Relaxed surfaces of Ca4ZnSi3 (Imm2)

Miller indices refer to the conventional cell with roughly a = 4.5 Å, b = 8.1 Å, c = 10.8 Å. A slab's termination, or an adsorbate's site, needn't be the most stable one. Unless it was free, the lattice is the bulk crystal's, which may come from another functional.

A (001) slab (12 Ca, 9 Si and 3 Zn atoms), relaxed in r2SCAN with the first 8 atoms held:
24
Lattice="4.4501 0 0 0 8.062 0 0 0 28.9698" pbc="T T F"
Ca 2.225 0 12.955
Ca 2.225 4.031 12.956
Si 0 2.027 13.75
Si 0 6.035 13.75
Si 0 4.031 15.137
Zn 0 0 15.204
Ca 2.225 2.029 16.015
Ca 2.225 6.033 16.015
Ca 0 0 7.526
Ca 0 4.031 7.57
Si 2.225 1.989 8.293
Si 2.225 6.073 8.293
Si 2.225 0 9.696
Zn 2.225 4.031 9.767
Ca 0 2.005 10.565
Ca 0 6.057 10.565
Ca 0 0 18.395
Ca 0 4.031 18.421
Si 2.225 2.01 19.199
Si 2.225 6.052 19.199
Si 2.225 0 20.563
Zn 2.225 4.031 20.668
Ca 0 1.967 21.434
Ca 0 6.095 21.434
